Relaxed surfaces of Ta2Ga5Ti2Sb3 (P2)

Miller indices refer to the conventional cell with roughly a = 5.2 Å, b = 8.8 Å, c = 5.2 Å, beta = 120.5°. A slab's termination, or an adsorbate's site, needn't be the most stable one. Unless it was free, the lattice is the bulk crystal's, which may come from another functional.

A (010) slab (20 Ga, 12 Sb, 8 Ta and 8 Ti atoms), relaxed in r2SCAN+rVV10 with the first 24 atoms held:
48
Lattice="5.2514 0 0 0.1399 9.0794 0 0 0 32.646" pbc="T T F"
Sb 2.626 0 12.505
Sb 0.07 4.54 12.505
Ta 0 0 13.418
Ta 2.696 4.54 13.418
Ga 1.348 2.27 13.994
Ga 4.043 6.81 13.994
Sb 3.973 2.27 14.821
Sb 1.418 6.81 14.821
Ti 2.626 0 15.578
Ti 0.07 4.54 15.578
Ga 0 0 16.323
Ga 2.696 4.54 16.323
Sb 1.348 2.27 17.096
Sb 4.043 6.81 17.096
Ti 3.973 2.27 17.777
Ti 1.418 6.81 17.777
Ga 2.626 0 18.498
Ga 0.07 4.54 18.498
Ga 0 0 19.273
Ga 2.696 4.54 19.273
Ta 1.348 2.27 19.991
Ta 4.043 6.81 19.991
Ga 3.973 2.27 20.528
Ga 1.418 6.81 20.528
Ga 0 0 8.136
Sb 1.414 2.549 8.12
Sb 3.977 6.53 8.12
Ti 4.036 2.25 9.063
Ti 1.355 6.829 9.063
Ga 2.626 0 9.464
Ga 0.07 4.54 9.624
Ga 2.696 4.54 10.256
Ga 0 0 10.628
Ta 1.366 2.255 11.074
Ta 4.026 6.824 11.074
Ga 3.964 2.298 11.744
Ga 1.427 6.781 11.744
Sb 2.626 0 21.296
Sb 0.07 4.54 21.362
Ta 2.696 4.54 22.237
Ta 0 0 22.362
Ga 1.452 2.262 22.963
Ga 3.939 6.817 22.963
Ti 2.626 0 24.002
Sb 4.196 2.102 24.132
Sb 1.196 6.978 24.132
Ti 0.07 4.54 24.152
Ga 2.696 4.54 24.951

A (010) slab (10 Ga, 6 Sb, 4 Ta and 4 Ti atoms), relaxed in r2SCAN+rVV10 with the first 12 atoms held:
24
Lattice="5.2097 0 0 2.5762 4.576 0 0 0 31.8729" pbc="T T F"
Sb 1.288 2.288 11.732
Ta 0 0 12.645
Ga 3.893 2.288 13.221
Sb 2.605 0 14.048
Ti 1.288 2.288 14.805
Ga 0 0 15.55
Sb 3.893 2.288 16.323
Ti 2.605 0 17.004
Ga 1.288 2.288 17.725
Ga 0 0 18.5
Ta 3.893 2.288 19.218
Ga 2.605 0 19.755
Sb 3.893 2.288 7.422
Ti 2.605 0 8.335
Ga 1.288 2.288 8.788
Ga 0 0 9.561
Ta 3.893 2.288 10.344
Ga 2.605 0 10.995
Sb 1.288 2.288 20.575
Ta 0 0 21.473
Ga 3.893 2.288 22.206
Sb 2.605 0 23.092
Ti 1.288 2.288 23.437
Ga 0 0 24.336

A (110) slab (15 Ga, 9 Sb, 6 Ta and 6 Ti atoms), relaxed in r2SCAN+rVV10 with the first 16 atoms held:
36
Lattice="5.2797 0 0 2.5985 9.9558 0 0 0 27.2533" pbc="T T F"
Ga 3.98 5.367 11.369
Ga 2.681 0.596 11.474
Sb 5.321 1.285 11.825
Sb 6.62 6.125 11.755
Ga 2.681 3.225 12.812
Sb 3.98 8.189 12.805
Ta 5.321 3.865 13.138
Ti 6.62 8.864 13.148
Ti 1.382 0.868 14.146
Ta 2.681 5.914 14.181
Ga 5.321 6.428 14.442
Ga 4.022 1.51 14.473
Ga 1.382 3.32 15.394
Ga 2.681 8.504 15.498
Sb 4.022 4.077 15.779
Sb 5.321 9.193 15.849
Sb 3.502 4.016 7.229
Ga 0.985 3.305 8.129
Sb 3.882 0.286 8.53
Ga 5.231 5.706 8.762
Ti 1.324 0.859 9.246
Ta 2.608 5.74 9.214
Ga 2.651 8.404 9.924
Ti 3.964 2.964 9.991
Ta 5.253 8.019 10.183
Ga 1.396 3.546 10.59
Ga 5.405 1.142 16.691
Ti 4.017 6.812 17.062
Ta 2.745 1.799 17.245
Sb 6.663 6.154 17.252
Ta 5.52 3.647 18.021
Ti 6.637 8.918 18.103
Ga 3.947 9.38 18.381
Ga 3.034 4.356 18.639
Ga 4.588 1.255 19.224
Sb 1.653 2.431 20.063

A (031) slab (25 Ga, 15 Sb, 10 Ta and 10 Ti atoms), relaxed in r2SCAN+rVV10 with the first 12 atoms held:
60
Lattice="5.2514 0 0 -2.4158 16.2545 0 0 0 25.5771" pbc="T T F"
Sb 2.626 4.379 12.406
Ga 1.348 7.093 12.415
Ta 3.904 1.72 12.483
Ti 0.07 9.86 12.503
Sb -1.208 12.59 12.536
Ga 2.766 15.257 12.471
Ga 1.278 2.013 12.933
Sb 3.973 7.545 13.107
Ga 2.696 10.266 13.127
Ti 1.418 12.962 13.106
Ga 0.14 15.68 13.121
Ta 0 4.877 13.171
Sb 2.745 11.945 7.081
Sb 1.348 4.039 7.255
Ga 1.333 9.52 7.479
Ga -0.063 6.771 7.656
Ga 1.188 14.486 7.779
Sb -1.408 15.372 7.793
Ti 2.525 1.381 7.866
Ta -1.251 9.439 7.886
Ta 0.054 12.056 8.143
Ga -0.105 1.874 8.173
Ti 3.907 4.324 8.246
Ga 2.641 7.16 8.227
Ta 1.337 5.49 9.883
Ti 2.826 13.627 9.874
Sb 3.885 0.125 10.044
Ga 2.513 2.875 10.039
Sb 0.182 8.238 9.974
Ga -1.258 10.943 10.09
Ti 1.262 0.483 10.511
Ga 3.967 5.91 10.487
Ga 0.115 14.015 10.489
Ga -0.069 3.252 10.631
Sb 1.408 11.34 10.596
Ta 2.785 8.673 10.735
Sb 5.161 0.501 14.893
Ga 3.944 3.273 14.918
Ta -1.24 14.199 14.941
Ti 2.521 6.078 14.952
Sb 1.333 8.718 15.011
Ga 2.618 11.78 15.169
Ga 0.069 11.666 15.275
Sb 1.336 3.721 15.549
Ti -1.268 9.267 15.617
Ta 2.561 1.066 15.712
Ga 1.331 14.318 15.699
Ga -0.138 6.357 15.751
Ti -0.032 2.195 17.285
Ga 2.937 7.543 17.296
Ta 1.926 10.385 17.307
Ta -1.813 12.922 17.372
Ga -1.215 15.6 17.405
Ti 1.445 5.385 17.813
Ga 0.405 8.109 17.847
Ga 2.456 2.623 18.107
Sb 4.097 4.802 18.141
Ga -0.702 10.49 18.053
Sb 3.732 0.211 18.417
Sb 0.865 12.862 18.414

A (100) slab (15 Ga, 9 Sb, 6 Ta and 6 Ti atoms), relaxed in r2SCAN+rVV10 with the first 12 atoms held:
36
Lattice="5.2797 0 0 0 8.873 0 0 0 26.1883" pbc="T T F"
Ta 2.681 0.061 11.965
Ga 0.041 0.637 11.965
Ga 2.681 2.966 11.965
Sb 0.041 3.739 11.965
Ga 2.681 5.916 11.965
Ta 0.041 6.635 11.965
Sb 1.382 1.464 14.223
Ti 4.022 2.221 14.223
Ti 1.382 4.421 14.223
Ga 4.022 5.141 14.223
Ga 1.382 7.171 14.223
Sb 4.022 8.021 14.223
Sb 3.393 4.266 6.543
Ga 2.635 0.543 7.222
Ga 5.236 2.464 7.263
Ga 0.125 6.078 7.31
Ta 2.786 6.745 7.539
Ta 0 8.737 7.611
Ga 1.506 4.745 9.11
Ti 4.133 4.33 9.451
Sb 3.932 1.449 9.599
Ga 4.097 7.09 9.731
Ti 1.317 2.061 9.807
Sb 1.426 7.898 9.763
Ga 0.076 5.87 16.313
Sb 2.66 3.685 16.419
Ga 5.259 2.898 16.499
Ta 0.161 0.065 16.59
Ta 2.675 6.611 16.583
Ga 2.821 0.634 16.681
Ga 4.494 7.05 18.477
Ti 1.444 2.184 18.55
Ti 3.909 4.463 18.587
Ga 1.232 4.987 18.593
Sb 1.571 8.11 18.983
Sb 4.115 1.699 19.114

A (021) slab (20 Ga, 12 Sb, 8 Ta and 8 Ti atoms), relaxed in r2SCAN+rVV10 with the first 18 atoms held:
48
Lattice="5.2514 0 0 0.1399 12.6951 0 0 0 27.6614" pbc="T T F"
Ga 3.834 0.142 11.602
Ga 2.626 9.795 11.736
Sb 3.904 7.192 12.32
Ga 5.251 10.337 12.29
Ti 5.181 4.507 12.821
Ti 1.278 7.668 12.807
Ga 1.208 1.777 13.274
Ga 2.556 5.028 13.353
Sb 2.626 11.808 13.796
Sb 3.834 2.355 13.866
Ta 3.904 9.215 14.391
Ta 5.251 12.446 14.449
Ga 1.278 9.591 14.774
Ga 5.181 6.548 14.909
Sb 1.208 3.945 15.493
Ga 2.556 7.09 15.463
Ti 2.486 1.261 15.994
Ti 3.834 4.421 15.98
Sb 2.551 5.791 7.246
Ga 1.111 3.157 7.964
Ta 5.107 5.767 8.198
Ta 3.776 3.29 8.421
Ga 5.053 0.508 8.609
Sb 1.471 10.362 8.869
Ga 2.509 1.006 9.135
Ti 2.642 7.654 9.644
Ga 5.189 8.225 9.639
Ti 4.056 10.911 9.699
Ga 3.838 5.112 10.339
Sb 5.267 2.378 10.652
Sb 1.235 5.605 10.712
Ta 1.333 12.372 11.084
Ta 2.62 2.975 11.3
Ga 3.934 11.225 16.472
Ga 5.071 1.693 16.593
Sb 5.18 8.526 16.942
Sb 1.331 11.754 16.99
Ta 1.251 6.007 17.463
Ta 2.568 9.187 17.653
Ga 3.821 6.305 18.003
Ga 2.588 3.317 18.081
Ga 5.284 3.732 18.368
Ti 1.264 1.115 18.904
Ti 5.203 10.576 19.002
Sb 3.892 0.611 19.119
Ga 1.001 7.794 19.507
Ga 2.445 11.133 19.736
Sb 3.708 8.814 20.482

A (011) slab (15 Ga, 9 Sb, 6 Ta and 6 Ti atoms), relaxed in r2SCAN+rVV10 with the first 12 atoms held:
36
Lattice="5.2514 0 0 -2.5557 9.9669 0 0 0 26.0655" pbc="T T F"
Sb -0.07 5.073 11.491
Sb 1.208 0.227 11.562
Ti 3.834 0.834 11.872
Ta 2.556 5.886 11.907
Ta 1.208 2.805 12.881
Ti -0.07 7.809 12.891
Ga 3.834 3.283 13.125
Ga 2.556 8.472 13.23
Ga 2.486 0.441 14.221
Ga 1.208 5.365 14.19
Ga -0.14 1.131 14.574
Sb -1.418 6.101 14.567
Sb 2.586 7.352 7.205
Sb 3.964 2.486 7.273
Ti 1.313 2.87 8.028
Ta -0.09 7.745 8.045
Ga 2.498 0.47 8.745
Ga 1.231 5.424 8.787
Ta 3.864 4.937 8.901
Ti 2.606 9.881 8.866
Ga -0.213 2.48 10.14
Ga -1.451 7.441 10.189
Ga 2.49 3.25 10.534
Sb 1.231 8.182 10.519
Sb 2.462 3.016 15.495
Sb 1.247 8.081 15.842
Ti -1.396 8.735 15.882
Ta -0.152 3.902 16.032
Ti 2.41 5.594 16.807
Ta 3.694 0.806 16.857
Ga 1.005 1.354 17.15
Ga -0.34 6.434 17.4
Ga 3.518 3.169 18.206
Ga -0.358 9.136 18.487
Sb 0.94 4.421 18.805
Ga 2.481 9.61 18.809

A (130) slab (25 Ga, 15 Sb, 10 Ta and 10 Ti atoms), relaxed in r2SCAN+rVV10 with the first 17 atoms held:
60
Lattice="5.2797 0 0 2.5159 16.1933 0 0 0 25.6367" pbc="T T F"
Ti 1.341 4.19 10.731
Ga 3.939 9.567 10.7
Ta 5.238 12.274 10.712
Sb 2.64 6.911 10.764
Ga 6.579 10.68 12.398
Ga 2.681 2.71 12.592
Ti 3.98 5.395 12.571
Ga 5.28 8.104 12.585
Ta 2.599 13.534 12.636
Sb 3.898 16.192 12.572
Sb 3.939 11.146 13.109
Ga 5.238 13.85 13.118
Ti 4.022 0.413 13.206
Sb 5.321 3.134 13.238
Ga 1.341 5.79 13.174
Ta 2.64 8.497 13.186
Ga 3.98 6.903 14.872
Sb 1.5 7.658 7.311
Ga 3.874 1.688 7.467
Ga 2.999 5.336 7.619
Ga 5.235 15.563 7.716
Sb 1.354 2.536 7.94
Sb 5.509 10.85 8.036
Ti 4.026 13.122 7.989
Ta 5.58 5.161 8.073
Ga 6.699 13.515 8.213
Ga 2.914 10.338 8.257
Ti 4.189 7.877 8.353
Ta 2.697 15.99 8.419
Sb 3.943 3.82 9.988
Ti 6.533 9.157 10.02
Ta 2.58 1.131 10.142
Ga 2.582 11.984 10.215
Ga 3.96 14.549 10.195
Ga 5.296 6.52 10.326
Ga 5.259 1.532 10.617
Sb 6.568 14.984 10.668
Ga 2.615 4.256 14.998
Ga 2.62 15.154 15.044
Sb 6.602 12.391 15.067
Ti 1.402 1.645 15.162
Ta 5.355 9.781 15.224
Sb 1.346 7.347 15.584
Sb 5.269 15.527 15.56
Ga 4.034 2.134 15.736
Ga 2.755 10.082 15.744
Ti 3.937 12.882 15.731
Ta 5.219 4.747 15.765
Ta 2.954 5.854 17.303
Ga 1.381 3.242 17.447
Ti 6.594 14.137 17.433
Ga 5.306 0.547 17.525
Ga 5.255 11.475 17.56
Ta 2.667 0.926 17.823
Ti 6.59 9.137 17.841
Sb 3.984 8.483 17.907
Ga 3.99 14.547 17.985
Ga 5.653 6.195 18.126
Sb 3.964 3.537 18.466
Sb 2.547 11.883 18.511

A (11-1) slab (15 Ga, 9 Sb, 6 Ta and 6 Ti atoms), relaxed in r2SCAN+rVV10 with the first 14 atoms held:
36
Lattice="5.2097 0 0 2.5762 9.9835 0 0 0 26.7535" pbc="T T F"
Sb 6.469 7.709 11.169
Ta 2.576 2.043 11.517
Ga 3.864 6.463 11.812
Sb 5.181 0.796 12.16
Ta 6.469 5.136 12.497
Ga 5.152 9.445 12.849
Sb 3.864 3.903 13.132
Ti 2.548 8.152 13.515
Ga 1.259 2.58 13.815
Ga 5.152 6.823 14.201
Ti 3.864 1.172 14.541
Ga 2.548 5.707 14.776
Sb 3.836 9.806 15.236
Ta 5.152 4.141 15.584
Ga 6.133 3.996 7.747
Sb 4.284 8.134 7.672
Ga 2.747 5.622 7.949
Ta 6.879 8.06 8.518
Ta 3.762 3.202 8.618
Sb 1.342 1.582 8.871
Ti 5.169 5.937 9.485
Ga 3.843 0.473 9.622
Ga 2.594 4.716 10.334
Ti 3.872 9.009 10.438
Ga 5.334 3.456 10.714
Ga 6.383 8.475 15.834
Sb 2.581 2.967 16.187
Ta 3.858 7.175 16.508
Ga 5.092 1.524 17.032
Ti 2.595 0.423 17.514
Sb 6.574 5.902 17.52
Ga 3.903 4.728 17.941
Ga 2.536 9.093 18.015
Ti 1.171 3.215 18.456
Ga 5.353 8.051 18.611
Sb 3.774 2.563 19.532

A (001) slab (15 Ga, 9 Sb, 6 Ta and 6 Ti atoms), relaxed in r2SCAN+rVV10 with the first 12 atoms held:
36
Lattice="5.2514 0 0 0 8.873 0 0 0 26.2492" pbc="T T F"
Ta 2.556 0.061 11.99
Ti 5.181 2.221 11.99
Ga 2.556 2.966 11.99
Ga 5.181 5.141 11.99
Ga 2.556 5.916 11.99
Sb 5.181 8.021 11.99
Ga 1.208 0.637 14.26
Sb 3.834 1.464 14.26
Sb 1.208 3.739 14.26
Ti 3.834 4.421 14.26
Ta 1.208 6.635 14.26
Ga 3.834 7.171 14.26
Ga 1.942 4.189 6.875
Sb 2.598 7.97 7.119
Ga 5.218 2.444 7.164
Ti 2.61 1.849 7.493
Ga 0.516 6.036 7.597
Ta 5.178 8.654 7.748
Sb 3.809 3.858 9.289
Sb 1.212 1.444 9.749
Ta 4.04 6.724 9.668
Ga 3.815 0.678 9.767
Ti 1.195 4.377 9.761
Ga 1.439 7.22 9.803
Ga 5.208 5.895 16.479
Sb 2.465 8.026 16.504
Ta 5.109 0.087 16.609
Ti 2.522 2.189 16.628
Ga 2.62 5.075 16.56
Ga 5.094 2.992 16.697
Ta 3.8 6.587 18.565
Ti 1.109 4.527 18.707
Ga 1.124 7.169 18.803
Ga 3.542 0.373 18.87
Sb 1.073 1.571 18.954
Sb 3.716 3.889 19.235

A (120) slab (20 Ga, 12 Sb, 8 Ta and 8 Ti atoms), relaxed in r2SCAN+rVV10 with the first 18 atoms held:
48
Lattice="5.2797 0 0 -0.0826 12.6603 0 0 0 27.4776" pbc="T T F"
Ga 3.939 11.432 11.644
Ga 0 8.297 11.675
Sb 3.98 5.634 12.186
Sb 2.64 8.839 12.226
Ti 1.341 6.165 12.726
Ta 2.681 3.041 12.767
Ga 1.382 0.195 13.092
Ga 0.041 3.444 13.178
Sb 4.022 0.791 13.698
Ga 0 10.365 13.779
Ti 3.98 7.706 14.295
Ta 2.64 10.868 14.292
Ga 2.681 5.077 14.839
Ga 1.341 8.211 14.809
Sb 1.382 2.413 15.35
Sb 0.041 5.618 15.391
Ti 4.022 2.944 15.89
Ta 0 12.48 15.932
Ga 0.112 4.281 7.672
Ta 2.833 4.377 8.135
Ti 4.096 1.786 8.271
Ga 1.473 2.082 8.49
Sb 1.247 8.832 8.725
Sb 0.127 12.112 8.71
Ga 2.805 11.719 9.011
Ga 2.725 6.736 9.503
Ta 0.009 6.292 9.661
Ti 3.968 9.294 9.652
Ga 4.082 3.532 10.21
Sb 1.425 4.115 10.566
Ga 2.673 0.996 10.703
Ta 0.046 1.357 11.044
Ti 1.226 10.897 11.034
Ga 3.969 9.677 16.282
Ga 2.773 0.286 16.504
Ga 2.693 7.202 16.753
Sb 1.3 10.219 16.819
Ti 1.329 4.461 17.443
Ta 0.026 7.627 17.492
Ga 3.922 5.056 17.82
Ga 0.013 1.849 17.948
Ti 1.271 12.314 18.741
Sb 2.564 2.354 18.828
Ta 2.791 9.116 18.833
Sb 3.943 11.726 18.888
Ga 1.854 6.466 19.145
Ga 0.283 9.56 19.623
Sb 4.187 7.261 20.355
